Relaxed surfaces of Mo2AlGe3 (P3212)

Miller indices refer to the conventional cell with roughly a = 9.6 Å, c = 6.7 Å. A slab's termination, or an adsorbate's site, needn't be the most stable one. Unless it was free, the lattice is the bulk crystal's, which may come from another functional.

A (10-10) slab (12 Al, 36 Ge and 24 Mo atoms), relaxed in r2SCAN with the first 30 atoms held:
72
Lattice="6.6903 0 0 0 9.6356 0 0 0 30.5547" pbc="T T F"
Ge 0 0 12.092
Ge 0 4.818 12.07
Mo 2.23 1.186 12.858
Mo 4.496 3.587 12.85
Mo 2.194 6.049 12.85
Mo 4.46 8.45 12.858
Ge 0.03 2.431 13.568
Ge 6.661 7.205 13.568
Ge 2.271 3.656 14.242
Ge 4.42 5.98 14.242
Ge 4.46 1.256 14.268
Ge 2.23 8.379 14.268
Mo 0 0 14.911
Mo 0 4.818 14.92
Ge 2.2 1.238 15.635
Al 4.46 3.629 15.638
Al 2.23 6.006 15.638
Ge 4.49 8.398 15.635
Ge 6.65 2.433 16.358
Ge 0.041 7.202 16.358
Mo 4.424 1.194 16.994
Mo 2.23 3.602 17.026
Mo 4.46 6.034 17.026
Mo 2.266 8.442 16.994
Al 0 0 17.733
Al 0 4.818 17.696
Ge 4.501 3.596 18.372
Ge 2.189 6.04 18.372
Ge 2.23 1.134 18.451
Ge 4.46 8.502 18.451
Ge 4.502 3.737 7.324
Ge 2.189 5.899 7.324
Al 2.151 0.993 7.487
Al 4.539 8.642 7.487
Ge 0.004 2.425 8.01
Ge 6.687 7.211 8.01
Mo 2.275 3.594 8.678
Mo 4.415 6.042 8.678
Mo 4.436 1.266 8.766
Mo 2.254 8.37 8.766
Al 0 0 9.215
Al 0 4.818 9.291
Ge 2.158 1.205 10.09
Ge 4.488 3.703 10.065
Ge 2.203 5.933 10.065
Ge 4.533 8.43 10.09
Mo 6.643 2.389 10.804
Mo 0.047 7.246 10.804
Ge 4.433 1.199 11.427
Al 2.235 3.639 11.421
Al 4.455 5.996 11.421
Ge 2.257 8.436 11.427
Mo 0.038 2.423 19.152
Mo 6.653 7.213 19.152
Al 4.454 1.186 19.829
Ge 2.255 3.628 19.8
Ge 4.436 6.008 19.8
Al 2.236 8.449 19.829
Ge 0 0 20.336
Ge 0 4.818 20.357
Mo 2.18 1.234 21.199
Mo 4.454 3.623 21.173
Mo 2.236 6.012 21.173
Mo 4.51 8.402 21.199
Ge 6.649 2.414 21.943
Ge 0.042 7.221 21.943
Ge 4.337 1.009 22.641
Ge 2.353 8.627 22.641
Ge 2.347 3.836 22.707
Ge 4.344 5.799 22.707
Mo 0 0 22.879
Mo 0 4.818 22.89

A (10-10) slab (12 Al, 36 Ge and 24 Mo atoms), relaxed in r2SCAN with the first 34 atoms held:
72
Lattice="6.6903 0 0 0 9.6356 0 0 0 31.2781" pbc="T T F"
Ge 4.43 1.193 12.147
Ge 2.26 8.442 12.147
Al 2.23 3.629 12.17
Al 4.46 6.006 12.17
Ge 0 0 12.815
Ge 0 4.818 12.793
Mo 2.23 1.186 13.581
Mo 4.496 3.587 13.574
Mo 2.194 6.049 13.574
Mo 4.46 8.45 13.581
Ge 0.03 2.431 14.292
Ge 6.661 7.205 14.292
Ge 4.46 1.256 14.991
Ge 2.271 3.656 14.965
Ge 4.42 5.98 14.965
Ge 2.23 8.379 14.991
Mo 0 0 15.635
Mo 0 4.818 15.643
Ge 2.2 1.238 16.358
Al 4.46 3.629 16.361
Al 2.23 6.006 16.361
Ge 4.49 8.398 16.358
Ge 6.65 2.433 17.082
Ge 0.041 7.202 17.082
Mo 4.424 1.194 17.718
Mo 2.23 3.602 17.749
Mo 4.46 6.034 17.749
Mo 2.266 8.442 17.718
Al 0 4.818 18.42
Al 0 0 18.456
Ge 4.501 3.596 19.095
Ge 2.189 6.04 19.095
Ge 2.23 1.134 19.174
Ge 4.46 8.502 19.174
Mo 0 4.818 7.697
Ge 4.374 3.718 7.87
Ge 2.316 5.918 7.87
Al 2.139 0.981 8.197
Al 4.551 8.654 8.197
Ge 6.642 2.433 8.698
Ge 0.049 7.203 8.698
Mo 2.225 3.607 9.323
Mo 4.466 6.029 9.323
Mo 4.417 1.245 9.504
Mo 2.274 8.391 9.504
Al 0 0 9.929
Al 0 4.818 10.225
Ge 2.152 1.198 10.808
Ge 4.447 3.674 10.768
Ge 2.244 5.962 10.768
Ge 4.539 8.437 10.808
Mo 6.651 2.395 11.507
Mo 0.04 7.241 11.507
Mo 0.049 2.413 19.828
Mo 6.642 7.223 19.828
Al 4.449 1.193 20.548
Ge 2.24 3.635 20.522
Ge 4.451 6 20.522
Al 2.241 8.443 20.548
Ge 0 0 21.051
Ge 0 4.818 21.163
Mo 4.475 3.627 21.859
Mo 2.216 6.009 21.859
Mo 2.169 1.249 21.956
Mo 4.522 8.386 21.956
Ge 6.62 2.398 22.637
Ge 0.07 7.237 22.637
Ge 4.351 1.061 23.342
Ge 2.266 3.835 23.292
Ge 4.424 5.801 23.292
Ge 2.339 8.574 23.342
Mo 0 0 23.588

A (0001) slab (12 Al, 36 Ge and 24 Mo atoms), relaxed in r2SCAN:
72
Lattice="9.6356 0 0 -4.8178 8.3447 0 0 0 25.812" pbc="T T F"
Ge 3.489 0.932 7.097
Ge -1.291 3.343 7.215
Ge 1.24 4.931 7.225
Ge 5.978 5.137 7.152
Ge 8.528 0.685 7.27
Al 3.777 3.51 7.255
Ge 1.197 7.556 7.29
Al -3.562 7.691 7.31
Mo 6.071 1.937 7.405
Mo 1.149 2.144 7.533
Mo -1.135 6.216 7.501
Mo 3.544 6.279 7.467
Al 6.004 3.497 9.433
Ge -1.274 4.782 9.54
Ge 3.641 4.848 9.523
Ge -1.191 7.734 9.476
Ge 1.118 0.655 9.581
Ge 6.023 0.681 9.575
Mo -1.185 2.095 9.572
Mo 3.579 2.069 9.554
Ge 1.237 3.536 9.579
Mo 1.194 6.225 9.626
Mo -3.589 6.252 9.613
Al 3.62 7.696 9.569
Ge 7.164 2.754 11.729
Mo -2.39 8.313 11.749
Al -0.006 1.367 11.815
Al 4.813 1.405 11.788
Ge 2.42 2.743 11.816
Mo -0.009 4.194 11.804
Mo 4.821 4.182 11.779
Ge -2.431 5.528 11.812
Ge 2.428 5.526 11.786
Ge -0.032 7.009 11.772
Ge 4.804 7.015 11.784
Mo 2.382 8.326 11.832
Ge 3.585 0.724 13.996
Ge 8.477 0.653 14.027
Mo 6.032 2.084 14.033
Ge -1.246 3.475 14
Al 3.624 3.466 14.024
Ge 1.236 4.812 14.04
Mo -1.19 6.24 14.008
Mo 3.584 6.245 13.98
Al -3.637 7.656 13.997
Ge 1.182 7.685 14.026
Mo 1.187 2.118 14.063
Ge 5.967 4.827 14.083
Ge 1.126 0.64 16.231
Mo -1.197 2.111 16.199
Ge 3.602 4.876 16.237
Mo -3.596 6.271 16.24
Mo 1.17 6.266 16.186
Ge -1.137 7.648 16.233
Al 3.657 7.631 16.243
Ge 6.019 0.73 16.289
Mo 3.581 2.065 16.258
Ge 1.284 3.446 16.336
Ge -1.314 4.851 16.272
Al 6.031 3.451 16.379
Mo -0.002 4.254 18.311
Mo -2.386 8.268 18.279
Mo 2.392 8.274 18.345
Mo 4.713 4.289 18.407
Al 0.062 1.415 18.502
Ge 2.324 5.603 18.522
Ge 4.857 7.042 18.542
Al 4.928 1.516 18.557
Ge -2.568 5.555 18.597
Ge 0.073 6.953 18.587
Ge 2.552 2.556 18.715
Ge 7.438 2.608 18.66

A (11-20) slab (18 Al, 54 Ge and 36 Mo atoms), relaxed in r2SCAN:
108
Lattice="6.6903 0 0 0 16.6894 0 0 0 29.0823" pbc="T T F"
Ge 2.162 2.554 7.371
Ge 2.066 14.165 7.39
Mo 2.246 0.024 7.46
Ge 4.502 16.135 8.372
Al 6.65 0.741 8.451
Ge 6.597 3.541 8.493
Ge 4.487 7.663 8.457
Ge 0.067 8.845 8.471
Ge 0.096 11.842 8.466
Ge 4.427 13.201 8.457
Mo 4.353 2.123 8.624
Al 4.355 4.987 8.565
Mo 6.603 14.616 8.64
Mo 6.629 6.222 8.705
Mo 4.667 10.388 8.76
Ge 2.228 9.849 9.545
Al 2.278 6.83 9.573
Mo 2.185 4.101 9.732
Mo 2.258 12.488 9.707
Al 2.303 15.35 9.735
Ge 2.153 1.308 9.755
Al 4.44 0.651 10.848
Ge 0.001 16.046 10.83
Ge 4.48 3.476 10.885
Ge 0.079 7.613 10.915
Ge 4.49 8.976 10.9
Mo 0.03 10.429 10.908
Ge 0.046 13.224 10.912
Mo 4.511 14.563 10.93
Mo 0.017 2.103 10.976
Al 6.66 4.854 10.951
Mo 4.457 6.289 10.989
Ge 4.496 11.854 10.989
Ge 2.253 2.811 12.127
Ge 2.179 5.611 12.088
Mo 2.273 8.37 12.097
Ge 2.224 11.127 12.143
Ge 2.275 13.928 12.144
Mo 2.185 0.015 12.174
Ge 6.652 0.658 13.348
Ge 6.687 3.498 13.298
Ge 4.415 4.868 13.308
Mo 6.643 6.226 13.347
Al 0.008 9.026 13.341
Mo 4.439 10.427 13.305
Mo 0.005 14.603 13.31
Ge 4.421 15.949 13.313
Mo 4.458 2.09 13.358
Ge 4.463 7.693 13.408
Ge 6.663 11.826 13.363
Al 4.462 13.213 13.356
Ge 2.23 1.319 14.541
Mo 2.23 4.15 14.541
Al 2.23 6.974 14.541
Ge 2.23 9.654 14.541
Mo 2.23 12.494 14.541
Al 2.23 15.265 14.541
Ge 4.499 0.658 15.735
Mo 0.003 2.09 15.724
Mo 4.507 6.226 15.736
Ge 6.687 7.693 15.674
Al 4.452 9.026 15.741
Ge 4.488 11.826 15.72
Al 6.688 13.213 15.726
Ge 4.463 3.498 15.784
Ge 0.045 4.868 15.775
Mo 0.021 10.427 15.777
Mo 4.455 14.603 15.772
Ge 0.039 15.949 15.77
Mo 2.275 0.015 16.909
Ge 2.236 11.127 16.939
Ge 2.185 13.928 16.938
Ge 2.207 2.811 16.955
Ge 2.281 5.611 16.995
Mo 2.187 8.37 16.985
Mo 4.443 2.103 18.107
Al 4.49 4.854 18.131
Mo 0.004 6.289 18.094
Ge 6.654 11.854 18.093
Al 0.02 0.651 18.235
Ge 6.671 3.476 18.197
Ge 4.382 7.613 18.167
Ge 6.661 8.976 18.183
Mo 4.43 10.429 18.174
Ge 4.415 13.224 18.171
Mo 6.64 14.563 18.152
Ge 4.459 16.046 18.253
Ge 2.307 1.308 19.327
Al 2.157 15.35 19.347
Mo 2.275 4.101 19.351
Mo 2.202 12.488 19.375
Al 2.182 6.83 19.509
Ge 2.232 9.849 19.537
Mo 6.483 10.388 20.322
Mo 4.521 6.222 20.377
Mo 4.547 14.616 20.443
Mo 0.107 2.123 20.459
Al 0.105 4.987 20.517
Al 4.501 0.741 20.632
Ge 4.553 3.541 20.589
Ge 6.664 7.663 20.625
Ge 4.394 8.845 20.611
Ge 4.364 11.842 20.616
Ge 0.033 13.201 20.626
Ge 6.649 16.135 20.71
Mo 2.215 0.024 21.622
Ge 2.298 2.554 21.711
Ge 2.395 14.165 21.693

A (21-31) slab (24 Al, 72 Ge and 48 Mo atoms), relaxed in r2SCAN with the first 54 atoms held:
144
Lattice="11.7306 0 0 -3.674 16.0745 0 0 0 26.2268" pbc="T T F"
Ge 0.283 13.411 11.04
Mo 4.372 3.983 11.112
Mo 2.546 12.066 11.136
Ge 2.117 5.354 11.164
Ge 5.662 1.687 11.292
Ge 3.759 9.748 11.355
Ge 2.345 2.04 11.599
Al 0.142 3.426 11.601
Ge 0.624 10.123 11.583
Ge -1.66 11.449 11.601
Al 1.851 7.849 11.835
Al -0.012 15.88 11.81
Mo 8.057 9.588 12.042
Al 0.437 0.212 12.057
Mo 9.86 1.546 12.089
Ge -1.402 8.271 12.088
Mo -0.17 5.983 12.289
Mo -1.979 13.946 12.278
Mo 8.368 6.333 12.502
Ge 6.081 7.622 12.541
Mo 6.487 14.363 12.54
Ge 4.241 15.749 12.485
Ge 9.669 4.066 12.829
Ge 7.816 12.1 12.814
Ge 6.352 4.502 13.001
Al 4.099 5.794 12.996
Ge 4.481 12.441 13.022
Ge 2.227 13.818 13.04
Ge 7.606 2.189 13.231
Ge 5.785 10.154 13.232
Ge 4.408 2.549 13.45
Mo 2.154 3.859 13.495
Al 2.532 10.573 13.49
Mo 0.283 11.932 13.476
Mo 5.669 0.264 13.739
Mo 3.826 8.3 13.734
Ge 0.142 2.034 13.893
Mo 2.404 0.689 13.989
Mo 0.557 8.68 13.965
Ge -1.698 10.051 14.017
Ge 1.846 6.384 14.145
Ge -0.057 14.445 14.208
Ge -3.192 14.82 14.436
Ge 9.929 0.072 14.454
Ge -1.471 6.737 14.452
Al 8.057 8.123 14.453
Al -0.154 4.502 14.663
Al -1.965 12.546 14.688
Al 8.352 4.909 14.91
Mo 6.044 6.243 14.942
Ge 6.513 12.968 14.941
Mo 4.241 14.285 14.895
Mo 9.61 2.569 15.13
Mo 7.745 10.68 15.142
Ge 9.945 4.408 7.466
Al 8.115 12.403 7.473
Ge 8.259 9.118 7.63
Ge 1.863 0.376 7.678
Al 10.081 1.083 7.694
Mo 8.011 2.607 7.987
Mo 6.156 10.571 8.032
Ge 5.762 13.159 8.046
Ge 5.988 0.706 8.235
Mo 9.525 6.992 8.232
Ge 4.104 8.772 8.184
Mo 7.84 15.026 8.195
Ge 7.611 5.141 8.32
Mo 6.356 7.455 8.422
Mo 4.502 15.394 8.382
Ge 2.553 13.639 8.541
Ge 4.499 5.629 8.645
Ge 2.148 6.683 8.759
Al 0.253 14.694 8.762
Al 3.743 11.251 8.909
Al 5.684 3.222 8.969
Ge 2.2 3.387 9.087
Al 0.538 11.515 9.093
Mo 0.112 4.928 9.31
Mo 3.597 1.244 9.411
Mo -1.785 12.93 9.397
Mo 1.894 9.203 9.514
Ge 9.947 2.91 9.649
Ge 8.1 10.995 9.61
Mo 0.417 1.563 9.722
Ge -0.091 7.472 9.742
Mo -1.472 9.643 9.763
Ge -1.929 15.402 10.011
Al 7.905 1.105 10.18
Ge 8.251 7.759 10.238
Ge 6.031 9.143 10.247
Ge 6.454 15.861 10.181
Ge 7.639 13.517 10.347
Ge 9.534 5.448 10.375
Ge 4.53 13.867 10.488
Al 6.353 5.852 10.586
Mo 4.117 7.265 10.661
Mo 2.289 15.257 10.659
Mo 7.672 3.595 10.915
Mo 5.82 11.622 10.923
Ge 4.12 4.336 15.338
Mo 6.351 2.998 15.396
Mo 4.595 11.06 15.388
Ge 2.312 12.285 15.411
Ge 7.624 0.746 15.678
Ge 5.811 8.782 15.668
Ge 4.33 1 15.844
Ge 2.544 9.193 15.829
Ge 2.061 2.445 15.95
Al 0.251 10.487 15.884
Ge 3.747 6.823 15.977
Ge 1.956 14.811 16.007
Mo 0.098 0.637 16.339
Ge 0.569 7.301 16.257
Al -1.342 15.254 16.341
Mo -1.674 8.641 16.39
Mo 1.888 4.976 16.505
Mo 0.096 13.013 16.512
Mo 10.406 5.359 16.777
Mo 8.458 13.339 16.764
Ge 8.234 6.729 17.042
Ge -2.045 11.135 17.049
Ge -0.247 3.075 17.063
Ge 6.33 14.778 17.166
Ge 8.607 3.612 17.404
Ge 6.182 4.663 17.351
Ge 6.666 11.513 17.426
Al 4.311 12.746 17.375
Al 9.403 1.172 17.538
Al 7.604 9.146 17.489
Mo 4.105 2.815 17.616
Mo 5.69 7.106 17.681
Mo 2.167 10.877 17.715
Mo 3.822 15.32 17.75
Al 4.524 9.595 17.915
Mo 2.576 7.632 18.024
Ge 6.158 1.411 18.096
Mo 0.698 15.592 18.069
Ge 2.229 1.006 18.177
Ge 0.332 9.098 18.195
Ge 3.681 5.28 18.441
Ge 0.371 6.29 18.581
Ge 2.134 13.441 18.559
Ge -1.403 13.957 18.603
Ge 0.137 11.913 19.013

A (20-21) slab (18 Al, 54 Ge and 36 Mo atoms), relaxed in r2SCAN with the first 44 atoms held:
108
Lattice="9.6356 0 0 4.8178 15.7695 0 0 0 25.2368" pbc="T T F"
Ge 3.58 4.965 10.83
Al 8.447 4.988 10.849
Ge 8.473 7.585 10.823
Ge 6.011 12.92 10.829
Al 10.824 12.883 10.833
Ge 6.04 15.561 10.83
Ge 3.562 7.606 10.866
Ge 10.769 15.485 10.875
Al 4.818 1.987 11.446
Al 9.636 2.007 11.415
Ge 7.249 9.843 11.437
Ge 12.022 9.893 11.469
Mo 6.012 4.301 12.019
Mo 10.851 4.254 12.026
Ge 6.056 6.908 12.042
Al 10.824 6.881 12.029
Mo 8.404 12.11 12.005
Mo 13.268 12.136 12.03
Al 8.447 14.775 12.013
Ge 13.26 14.762 11.978
Mo 7.243 1.219 12.61
Mo 2.393 1.28 12.648
Mo 4.818 9.157 12.593
Mo 9.636 9.153 12.6
Ge 8.413 3.507 13.147
Ge 3.684 3.5 13.236
Mo 3.624 6.132 13.161
Mo 8.42 6.146 13.207
Ge 6.074 11.39 13.226
Ge 10.798 11.439 13.226
Mo 6.003 14.029 13.21
Mo 10.867 14.063 13.223
Ge 4.818 0.568 13.722
Ge 9.636 0.557 13.74
Ge 7.251 8.426 13.842
Ge 12.02 8.357 13.799
Ge 1.193 2.828 14.37
Al 6.006 2.79 14.373
Ge 5.952 5.392 14.416
Ge 10.858 5.469 14.37
Ge 3.58 10.642 14.371
Al 8.447 10.665 14.389
Ge 8.473 13.262 14.363
Ge 13.197 13.283 14.406
Al 10.801 7.16 7.349
Ge 10.79 9.761 7.251
Ge 8.465 14.565 7.414
Al 13.385 14.637 7.385
Ge 2.409 4.207 7.937
Al 4.886 12.097 7.936
Al 9.735 12.07 7.942
Ge 7.397 4.16 7.967
Ge 3.526 9.001 8.315
Al 0.959 1.169 8.38
Ge 5.793 1.258 8.422
Al 8.367 9.118 8.36
Mo 10.872 14.507 8.535
Mo 3.559 6.485 8.617
Mo 8.469 6.474 8.575
Mo 6.138 14.363 8.571
Mo 4.845 3.521 9.107
Mo 9.671 3.465 9.131
Mo 12.101 11.248 9.076
Mo 7.231 11.408 9.208
Ge 6.022 5.803 9.307
Ge 10.802 5.757 9.63
Ge 13.198 13.55 9.65
Mo 3.598 0.43 9.673
Mo 8.351 0.43 9.735
Mo 10.863 8.418 9.743
Ge 8.531 13.569 9.734
Mo 6.035 8.327 9.765
Ge 2.388 2.657 10.147
Ge 4.823 10.581 10.086
Ge 9.622 10.636 10.146
Ge 7.228 2.731 10.216
Al 4.808 7.674 15.034
Al 9.6 7.712 15.04
Ge 7.207 15.517 15.079
Ge 12.041 15.61 15.078
Mo 3.562 2.016 15.489
Mo 8.437 2.073 15.482
Al 3.626 4.745 15.471
Ge 8.438 4.706 15.492
Mo 10.892 9.929 15.48
Mo 6.002 9.99 15.493
Al 10.814 12.592 15.59
Mo 4.817 14.814 16.049
Mo 7.246 6.876 16.135
Ge 6.018 12.514 16.096
Mo 9.654 14.924 16.065
Mo 2.399 7 16.211
Mo 13.153 11.814 16.623
Mo 1.2 3.861 16.687
Mo 6.046 3.888 16.73
Mo 8.479 11.829 16.659
Ge 5.769 1.389 16.818
Ge 3.678 9.243 16.786
Ge 8.225 9.274 16.795
Ge 0.921 1.296 16.851
Ge 4.916 6.227 17.269
Ge 9.703 6.211 17.287
Ge 12.094 14.108 17.258
Ge 7.53 14.125 17.404
Ge 3.606 3.724 17.744
Ge 8.435 3.66 17.814
Ge 10.839 8.677 17.848
Ge 10.827 11.275 17.84

A (3-1-21) slab (24 Al, 72 Ge and 48 Mo atoms), relaxed in r2SCAN with the first 52 atoms held:
144
Lattice="11.7306 0 0 3.674 16.0745 0 0 0 26.0281" pbc="T T F"
Ge 8.114 0.475 11.105
Mo 7.631 7.235 11.08
Ge 9.881 8.615 11.124
Mo 9.476 15.288 11.129
Ge 11.248 0.935 11.384
Ge 13.101 8.969 11.369
Ge 11.447 13.411 11.497
Ge 9.567 5.297 11.586
Ge 11.827 6.663 11.569
Al 13.696 14.721 11.563
Ge 3.436 7.064 11.812
Ge 5.221 15.09 11.76
Mo 2.132 4.819 12.039
Mo 3.972 12.798 12.045
Al 11.589 3.426 12.057
Ge 13.425 11.491 12.083
Mo 5.361 5.169 12.288
Mo 7.192 13.207 12.294
Mo 1.83 1.495 12.515
Ge 4.06 2.879 12.472
Mo 3.674 9.588 12.499
Ge 5.978 10.875 12.527
Ge 7.387 3.31 12.734
Ge 9.197 11.256 12.728
Ge 7.49 15.749 12.942
Ge 6.085 1.026 12.981
Ge 5.696 7.679 13.032
Al 7.927 9.007 12.996
Al 9.341 1.371 13.218
Al 11.152 9.414 13.243
Al 7.631 5.794 13.453
Mo 9.902 7.115 13.47
Ge 9.47 13.776 13.471
Mo 11.687 15.147 13.463
Mo 13.131 7.497 13.666
Mo 15.023 15.563 13.716
Mo 11.447 11.932 13.932
Mo 9.617 3.91 13.982
Ge 11.929 5.172 13.958
Ge 13.697 13.312 13.977
Ge 3.333 5.632 14.237
Ge 5.186 13.666 14.222
Ge 11.589 2.034 14.349
Al 2.107 3.344 14.416
Ge 13.383 9.994 14.439
Ge 3.912 11.36 14.422
Ge 5.362 3.713 14.613
Ge 7.252 11.761 14.665
Ge 1.836 0.114 14.936
Mo 4.114 1.42 14.898
Al 3.674 8.123 14.91
Mo 5.947 9.516 14.892
Al 3.882 15.207 7.379
Al 3.31 0.085 7.574
Al 5.237 8.138 7.606
Ge 1.986 4.291 7.752
Al 3.703 12.401 7.79
Mo 4.218 5.756 7.94
Ge 7.838 11.897 8.032
Mo 5.999 13.749 7.973
Ge 5.964 3.903 8.12
Mo 7.264 6.202 8.244
Mo 9.02 14.188 8.171
Mo 3.801 2.581 8.361
Ge 9.191 4.326 8.486
Mo 5.674 10.655 8.454
Ge 11.023 12.414 8.479
Ge 5.727 0.574 8.632
Ge 8.263 1.84 8.649
Ge 7.604 8.723 8.551
Al 10.039 9.947 8.691
Ge 13.037 10.374 8.842
Ge 11.302 2.433 8.945
Ge 9.706 6.829 9.031
Al 11.536 14.861 9.059
Mo 10.193 0.184 9.231
Ge 2.056 6.284 9.322
Mo 11.903 8.152 9.341
Mo 1.496 0.453 9.556
Mo 3.396 8.493 9.56
Mo 11.602 4.856 9.651
Mo 13.385 12.788 9.661
Ge 3.856 14.205 9.679
Ge 5.353 6.584 9.993
Ge 3.614 11.015 10.026
Ge 7.224 14.726 9.975
Ge 1.856 2.997 10.112
Al 4.083 4.353 10.159
Ge 5.937 12.421 10.194
Al 9.163 12.727 10.326
Al 7.322 4.683 10.361
Mo 6.135 2.346 10.527
Mo 7.902 10.394 10.549
Al 3.823 1.122 10.592
Ge 5.668 9.098 10.62
Mo 9.321 2.82 10.866
Mo 11.198 10.894 10.898
Mo 7.314 1.846 15.142
Mo 9.144 9.88 15.174
Mo 5.617 6.182 15.317
Mo 7.494 14.288 15.288
Ge 7.883 7.578 15.367
Ge 9.793 15.597 15.472
Ge 11.14 8.044 15.64
Ge 12.963 15.979 15.611
Ge 7.604 4.364 15.734
Ge 9.86 5.723 15.783
Ge 9.528 12.372 15.813
Al 11.748 13.694 15.826
Al 1.422 6.173 16.003
Al 3.237 14.156 16.116
Mo 13.719 11.827 16.204
Ge 9.633 2.441 16.333
Mo 11.791 3.819 16.264
Al 11.469 10.532 16.361
Mo 5.183 12.256 16.537
Mo 3.389 4.229 16.618
Mo 11.589 0.629 16.691
Mo 13.445 8.69 16.842
Ge 1.951 2.144 16.933
Ge 3.961 10.031 16.877
Ge 5.26 2.233 17.111
Ge 7.089 10.36 17.151
Ge 3.64 6.832 17.262
Ge 5.493 14.789 17.271
Al 6.036 7.873 17.362
Mo 7.916 6.03 17.586
Mo 9.832 14.086 17.618
Ge 7.867 15.767 17.559
Ge 9.062 8.329 17.719
Al 7.499 12.889 17.736
Ge 5.665 4.847 17.809
Mo 11.109 6.413 17.846
Ge 7.366 0.268 17.892
Mo 7.684 2.809 17.907
Mo 12.985 14.564 17.894
Mo 9.508 10.868 17.992
Ge 1.533 5.033 18.27
Ge 9.696 4.353 18.389
Ge 11.675 12.4 18.37
Ge 3.26 12.803 18.355
Ge 9.706 1.006 18.56
Ge 11.408 8.924 18.581
Ge 13.581 10.641 18.652

A (10-11) slab (12 Al, 36 Ge and 24 Mo atoms), relaxed in r2SCAN with the first 28 atoms held:
72
Lattice="9.6356 0 0 4.8178 10.6956 0 0 0 25.0395" pbc="T T F"
Ge 3.58 1.759 10.745
Al 8.447 1.775 10.77
Mo 6.003 5.339 10.771
Mo 10.867 5.367 10.795
Mo 12.061 8.33 11.184
Mo 7.21 8.376 11.241
Mo 1.216 0.692 11.638
Mo 6.012 0.739 11.647
Ge 8.473 4.234 11.605
Ge 3.562 4.239 11.653
Ge 4.818 7.331 12.032
Ge 9.636 7.348 12.018
Ge 13.231 10.312 12.448
Ge 6.056 3.191 12.531
Al 10.824 3.17 12.51
Ge 8.502 10.276 12.53
Ge 7.249 6.161 12.932
Ge 12.022 6.198 12.979
Mo 3.624 2.089 13.33
Mo 8.42 2.087 13.378
Al 10.824 9.23 13.368
Ge 6.011 9.266 13.377
Mo 4.818 5.132 13.795
Mo 9.636 5.125 13.801
Mo 8.404 8.112 14.218
Ge 5.952 0.975 14.27
Ge 1.222 1.062 14.252
Mo 13.268 8.129 14.251
Al 5.908 9.55 7.402
Ge 10.755 9.623 7.384
Ge 7.228 1.921 7.763
Ge 2.374 2.11 7.775
Ge 6.118 4.876 8.149
Al 10.837 4.807 8.175
Mo 8.422 8.8 8.246
Mo 13.124 8.703 8.274
Mo 9.638 0.969 8.638
Mo 4.81 0.937 8.681
Ge 10.792 7.51 8.941
Ge 6.091 7.503 8.958
Mo 3.671 3.949 9.149
Mo 8.405 3.927 9.097
Ge 7.175 10.601 9.374
Ge 3.549 6.442 9.512
Ge 12.039 10.601 9.458
Al 8.45 6.474 9.659
Ge 6.06 2.866 9.864
Ge 10.797 2.893 9.927
Al 4.851 9.431 10.307
Al 9.663 9.421 10.373
Ge 2.429 4.027 14.642
Ge 7.308 4.055 14.701
Al 8.426 10.639 15.11
Ge 13.229 10.601 15.169
Ge 6.083 7.023 15.408
Ge 10.79 7.046 15.373
Al 4.79 2.869 15.569
Al 9.633 2.908 15.574
Mo 5.979 9.529 15.864
Mo 10.855 9.52 15.933
Ge 3.644 5.996 16.098
Al 8.449 6.035 16.072
Mo 7.243 1.871 16.335
Mo 2.394 1.899 16.386
Mo 5.989 4.755 16.722
Mo 10.863 4.766 16.742
Ge 8.401 8.739 16.824
Ge 13.292 8.58 16.897
Ge 4.853 0.812 17.2
Ge 9.695 0.86 17.219
Ge 3.62 3.886 17.635
Ge 8.407 3.981 17.579
